Relaxed surfaces of PbLiAs3Ga4 (P-43m)

Miller indices refer to the conventional cell with roughly a = 6.0 Å. A slab's termination, or an adsorbate's site, needn't be the most stable one. Unless it was free, the lattice is the bulk crystal's, which may come from another functional.

A (311) slab (18 As, 24 Ga, 6 Li and 6 Pb atoms), relaxed in r2SCAN with the first 18 atoms held:
54
Lattice="8.4 0 0 4.2 13.9299 0 0 0 24.2699" pbc="T T F"
As 2.1 5.699 10.792
As 6.3 5.699 10.792
As 4.2 12.664 10.792
Pb 8.4 12.664 10.792
Ga 4.2 1.245 11.236
Ga 8.4 1.277 11.22
Ga 6.282 8.237 11.251
Ga 10.518 8.237 11.251
Li 4.2 3.799 11.687
As 2.1 1.9 12.583
As 6.3 1.9 12.583
Pb 4.2 8.864 12.583
As 8.4 8.864 12.583
Ga 2.082 4.438 13.042
Ga 6.318 4.438 13.042
Ga 4.2 11.375 13.027
Ga 8.4 11.408 13.011
Li 0 0 13.478
Pb 5.194 6.151 6.679
As 8.025 6.45 7.251
As 7.094 13.209 7.316
As 9.707 13.201 7.325
Ga 4.249 8.366 8.011
Ga 2.351 1.43 8.247
Ga 6.053 1.424 8.249
Li 4.179 13.619 8.169
Ga 8.288 8.584 8.266
Pb 8.402 2.631 8.821
As 10.521 9.414 8.999
As 6.208 9.57 9.096
As 4.205 2.729 9.163
Ga 4.237 5.394 9.236
Ga 8.369 5.309 9.383
Ga 10.501 11.922 9.451
Ga 6.279 12.023 9.47
Li 8.397 6.27 12.272
As 4.165 4.837 14.345
As 6.383 12.119 14.343
As 10.451 12.208 14.354
Pb 8.337 4.867 14.741
Ga 4.193 7.412 14.803
Ga 8.412 7.544 14.823
Ga 2.321 0.744 14.866
Ga 6.399 0.925 14.94
Li 8.383 10.173 15.564
Ga 5.41 10.318 15.729
Ga 11.38 10.368 15.685
Pb 4.331 2.243 16.127
As 8.564 0.826 16.166
As 6.316 8.146 16.233
As 10.459 8.207 16.218
Ga 1.066 3.079 16.469
Ga 3.088 4.552 17.184
Li 4.11 7.091 17.541

A (100) slab (18 As, 24 Ga, 6 Li and 6 Pb atoms), relaxed in r2SCAN:
54
Lattice="5.9397 0 0 0 11.8795 0 0 0 32.2392" pbc="T T F"
Pb 5.361 10.941 6.716
As 3.441 8.934 7.475
Ga 1.473 10.371 8.56
Ga 4.927 0.823 8.817
Ga 4.747 7.358 8.916
Ga 0.543 5.448 9.238
Li 2.673 3.262 9.656
As 5.849 2.985 10.045
Li 2.978 8.948 10.116
As 2.916 5.984 10.2
As 2.939 11.878 10.169
As 0.167 8.934 10.339
Ga 1.579 1.572 11.631
Ga 4.316 4.349 11.665
Ga 4.481 10.407 11.718
Ga 1.573 7.503 11.844
Pb 5.899 5.892 13.036
Pb 0.032 0.11 13.088
As 2.944 2.97 13.234
As 3.046 8.947 13.252
Ga 1.405 4.471 14.629
Ga 4.512 7.382 14.624
Ga 1.488 10.473 14.597
Ga 4.471 1.477 14.659
As 2.989 0.012 16.142
As 2.951 5.952 16.098
As 0.035 8.922 16.076
Li 2.99 8.938 16.088
Li 2.949 2.998 16.151
As 5.905 2.982 16.164
Ga 1.428 1.443 17.615
Ga 4.451 4.533 17.642
Ga 1.468 7.417 17.58
Ga 4.535 10.41 17.61
As 2.893 3.007 18.987
As 2.996 8.909 19.005
Pb 5.908 6.05 19.151
Pb 0.04 11.832 19.203
Ga 4.367 1.563 20.395
Ga 1.458 4.467 20.521
Ga 4.361 7.512 20.609
Ga 1.624 10.288 20.574
As 5.773 2.994 21.9
As 3.024 0.044 22.039
Li 2.961 3.008 22.124
As 3 5.938 22.07
As 0.09 8.925 22.194
Li 3.267 9.202 22.583
Ga 5.397 11.388 23.001
Ga 1.192 1.419 23.323
Ga 1.013 6.762 23.422
Ga 4.467 4.431 23.679
As 2.499 2.994 24.764
Pb 0.578 5.002 25.523

A (210) slab (24 As, 32 Ga, 8 Li and 8 Pb atoms), relaxed in r2SCAN with the first 24 atoms held:
72
Lattice="11.8795 0 0 0 13.2816 0 0 0 25.0453" pbc="T T F"
As 2.97 0 11.194
As 8.91 0 11.194
As 0 6.641 11.194
Li 2.97 6.641 11.194
As 5.94 6.641 11.194
Li 8.91 6.641 11.194
Ga 1.472 1.998 11.841
Ga 7.412 1.998 11.841
Ga 4.468 8.65 11.864
Ga 10.407 8.65 11.864
As 2.97 3.984 12.523
As 8.91 3.984 12.523
Pb 0 10.625 12.523
Pb 5.94 10.625 12.523
Ga 1.472 5.971 13.204
Ga 7.412 5.971 13.204
Ga 4.468 12.6 13.181
Ga 10.407 12.6 13.181
As 0 1.328 13.851
Li 2.97 1.328 13.851
As 5.94 1.328 13.851
Li 8.91 1.328 13.851
As 2.97 7.969 13.851
As 8.91 7.969 13.851
Pb 11.158 7.111 7.057
As 4.198 1.793 7.657
Ga 8.846 3.47 7.689
Li 1.921 0.384 8.218
Ga 10.889 9.488 8.348
Li 8.913 11.726 8.364
As 0.029 11.788 8.425
Ga 2.555 3.371 8.527
As 6.19 11.787 8.52
As 9.013 5.904 8.615
As 3.24 5.655 8.687
Ga 5.327 9.472 8.837
Ga 1.292 7.21 9.064
Ga 7.194 7.686 9.232
Pb 6.375 2.927 9.343
Ga 4.688 0.25 9.432
Pb 0.084 2.718 9.525
Ga 10.859 0.296 9.724
As 2.992 9.169 9.816
As 8.936 9.37 9.963
Ga 4.601 4.599 10.54
Ga 10.387 4.682 10.512
Ga 1.594 11.21 10.477
Ga 7.506 11.317 10.598
Ga 1.566 9.933 14.447
Ga 4.447 3.287 14.533
Ga 10.54 3.37 14.505
Ga 7.534 10.041 14.568
As 2.996 11.88 15.082
As 8.931 12.082 15.229
Ga 4.919 7.673 15.321
Pb 6.024 5.251 15.52
Ga 10.628 7.719 15.614
Pb 0.436 5.042 15.702
Ga 1.255 0.283 15.813
Ga 7.232 0.759 15.981
Ga 11.267 11.779 16.209
As 3.073 2.065 16.43
As 9.18 2.314 16.358
Ga 8.494 4.598 16.518
As 0.25 9.463 16.525
As 5.969 9.463 16.62
Li 2.973 9.525 16.681
Ga 4.949 11.763 16.698
Li 7.86 7.585 16.827
Ga 2.906 4.499 17.356
As 10.137 6.176 17.388
Pb 5.218 0.858 17.989

A (221) slab (36 As, 48 Ga, 12 Li and 12 Pb atoms), relaxed in r2SCAN with the first 40 atoms held:
108
Lattice="13.2816 0 0 -5.3127 15.938 0 0 0 26.2995" pbc="T T F"
Ga 0.681 2.422 11.17
Ga -0.658 6.44 11.17
Ga -1.975 10.391 11.17
Ga -3.315 14.409 11.17
Pb 2.656 0.885 11.661
As 1.328 4.87 11.661
Pb 0 8.854 11.661
As -1.328 12.839 11.661
Ga 8.627 7.303 12.134
Ga 5.971 15.272 12.134
Ga 9.944 3.315 12.168
Ga 7.288 11.284 12.168
As 11.953 1.771 12.651
Li 3.984 5.755 12.651
As 10.625 5.755 12.651
As 9.297 9.74 12.651
Li 1.328 13.724 12.651
As 7.969 13.724 12.651
Ga 7.311 0.242 13.15
Ga 5.994 4.193 13.15
Ga 4.654 8.211 13.15
Ga 3.338 12.162 13.15
Pb 7.969 2.656 13.64
As 6.641 6.641 13.64
Pb 5.313 10.625 13.64
As 3.984 14.61 13.64
Ga 3.315 1.105 14.114
Ga 1.975 5.086 14.148
Ga 0.658 9.074 14.114
Ga -0.681 13.055 14.148
As 3.984 3.542 14.63
As 2.656 7.526 14.63
Li 9.297 7.526 14.63
As 1.328 11.511 14.63
As 0 15.495 14.63
Li 6.641 15.495 14.63
Ga -0.658 2.013 15.13
Ga -1.975 5.963 15.13
Ga -3.315 9.982 15.13
Ga -4.631 13.932 15.13
Ga 11.173 3.788 7.396
Ga 8.517 11.757 7.396
Pb 1.487 6.705 7.63
Pb -1.17 14.673 7.63
As 4.431 1.545 7.746
As 1.775 9.514 7.746
Li 6.69 2.491 8.533
Li 4.033 10.46 8.533
As 0.172 2.404 8.638
Ga 2.624 2.931 8.605
As -2.484 10.373 8.638
Ga -0.032 10.9 8.605
As -1.091 6.104 8.682
As -3.748 14.073 8.682
Ga -2.631 7.959 8.808
Ga -5.287 15.928 8.808
Pb 8.122 7.239 9.305
Pb 5.466 15.208 9.305
As 9.282 3.161 9.594
As 6.626 11.13 9.594
Ga 3.044 5.201 9.819
Ga 0.388 13.17 9.819
Ga 8.763 0.801 10.024
Ga 7.504 4.804 10.04
Ga 6.107 8.77 10.024
Ga 4.848 12.773 10.04
Ga 4.787 1.535 10.243
Li 11.843 3.924 10.234
Ga 2.131 9.504 10.243
Li 9.187 11.893 10.234
As 5.29 4.02 10.722
As 3.966 7.826 10.689
As 2.633 11.989 10.722
As 1.309 15.795 10.689
As 1.288 0.434 15.473
As -1.368 8.403 15.473
Pb 0.02 4.434 15.838
Pb -2.636 12.403 15.838
Ga 7.07 6.79 16.137
Ga 4.413 14.759 16.137
Ga 8.663 2.676 16.263
Ga 6.007 10.645 16.263
As 10.769 1.113 16.574
As 9.291 5.582 16.589
As 8.112 9.082 16.574
As 6.635 13.551 16.589
Li 4.116 1.423 16.704
Li 1.459 9.392 16.704
Ga 4.759 3.93 17.063
Ga 3.419 7.691 17.084
Ga 2.103 11.899 17.063
Ga 0.763 15.66 17.084
As 6.636 2.197 17.668
As 3.98 10.166 17.668
Ga 10.059 7.795 17.837
Ga 7.403 15.764 17.837
Ga 1.895 0.662 17.982
Ga 1.494 4.939 17.977
Ga -0.761 8.631 17.982
Ga -1.163 12.908 17.977
Li 7.585 4.49 18.317
Pb 5.414 6.347 18.305
Li 4.929 12.459 18.317
Pb 2.758 14.316 18.305
As 2.868 2.993 18.598
As 1.386 7.321 18.615
As 0.212 10.962 18.598
As -1.27 15.29 18.615

A (310) slab (36 As, 48 Ga, 12 Li and 12 Pb atoms), relaxed in r2SCAN with the first 44 atoms held:
108
Lattice="11.8795 0 0 0 18.7831 0 0 0 25.706" pbc="T T F"
Ga 4.468 3.74 10.967
Ga 10.407 3.74 10.967
As 2.97 8.452 10.975
As 8.91 8.452 10.975
Ga 4.468 13.164 10.983
Ga 10.407 13.164 10.983
As 2.97 17.844 10.975
As 8.91 17.844 10.975
Ga 1.472 0.947 11.898
Ga 7.412 0.947 11.898
As 0 5.635 11.914
Li 2.97 5.635 11.914
As 5.94 5.635 11.914
Li 8.91 5.635 11.914
Ga 1.472 10.323 11.93
Ga 7.412 10.323 11.93
Pb 0 15.026 11.914
Pb 5.94 15.026 11.914
Ga 4.468 16.889 12.845
Ga 10.407 16.889 12.845
As 2.97 2.817 12.853
As 8.91 2.817 12.853
Ga 4.468 7.529 12.861
Ga 10.407 7.529 12.861
As 2.97 12.209 12.853
As 8.91 12.209 12.853
As 0 0 13.792
Li 2.97 0 13.792
As 5.94 0 13.792
Li 8.91 0 13.792
Ga 1.472 4.688 13.808
Ga 7.412 4.688 13.808
Pb 0 9.392 13.792
Pb 5.94 9.392 13.792
Ga 1.472 14.095 13.776
Ga 7.412 14.095 13.776
Ga 4.468 1.894 14.739
Ga 10.407 1.894 14.739
As 2.97 6.574 14.731
As 8.91 6.574 14.731
Ga 4.468 11.254 14.723
Ga 10.407 11.254 14.723
As 2.97 15.966 14.731
As 8.91 15.966 14.731
As 3.512 1.17 7.034
Li 1.4 18.64 7.087
Pb 0.637 7.953 7.447
As 2.62 10.074 7.444
Pb 6.473 7.747 7.481
Li 10.307 15.106 7.566
As 5.962 16.837 8.032
As 0.143 16.764 8.068
Ga 4.633 6.044 8.235
Ga 4.953 14.696 8.23
Ga 2.247 2.524 8.467
Ga 1.598 11.88 8.594
Ga 6.654 13.018 8.775
Ga 4.266 18.463 8.848
Ga 4.381 9.019 8.895
Ga 7.673 3.363 9.146
As 8.843 13.953 9.149
As 9.186 5.138 9.243
As 2.811 13.979 9.17
As 2.842 4.854 9.337
Ga 10.809 8.938 9.335
Ga 10.821 18.286 9.458
Pb 0.011 1.907 9.808
Li 8.779 11.299 9.757
Pb 5.809 1.649 9.884
Ga 7.269 6.696 9.967
Ga 1.21 6.855 9.996
As 5.91 11.045 9.994
Ga 1.482 16.034 9.996
Ga 7.449 16.022 9.959
As 11.699 11.218 10.109
Li 3.412 10.908 10.343
Li 9.352 13.51 15.363
As 5.759 13.2 15.597
Ga 1.51 8.396 15.747
Ga 7.422 8.384 15.71
As 11.85 13.373 15.712
Ga 7.15 17.563 15.71
Ga 1.329 17.722 15.739
Pb 11.749 3.986 15.822
Pb 5.951 3.728 15.898
Li 2.839 13.119 15.949
Ga 4.881 6.132 16.248
As 8.781 0.781 16.369
Ga 4.87 15.48 16.371
As 3.246 0.497 16.463
As 8.751 10.439 16.536
Ga 1.733 2.272 16.56
As 2.903 10.465 16.557
Ga 10.32 15.399 16.81
Ga 10.205 5.955 16.858
Ga 0.714 11.4 16.931
Ga 7.537 12.538 17.112
Ga 8.187 3.111 17.239
Ga 10.893 9.722 17.476
Ga 10.573 18.374 17.47
As 6.083 7.654 17.638
As 0.022 7.58 17.674
Li 4.368 9.312 18.14
Pb 0.533 16.671 18.225
As 8.56 14.344 18.262
Pb 6.577 16.465 18.259
Li 7.34 5.778 18.619
As 9.452 4.465 18.671
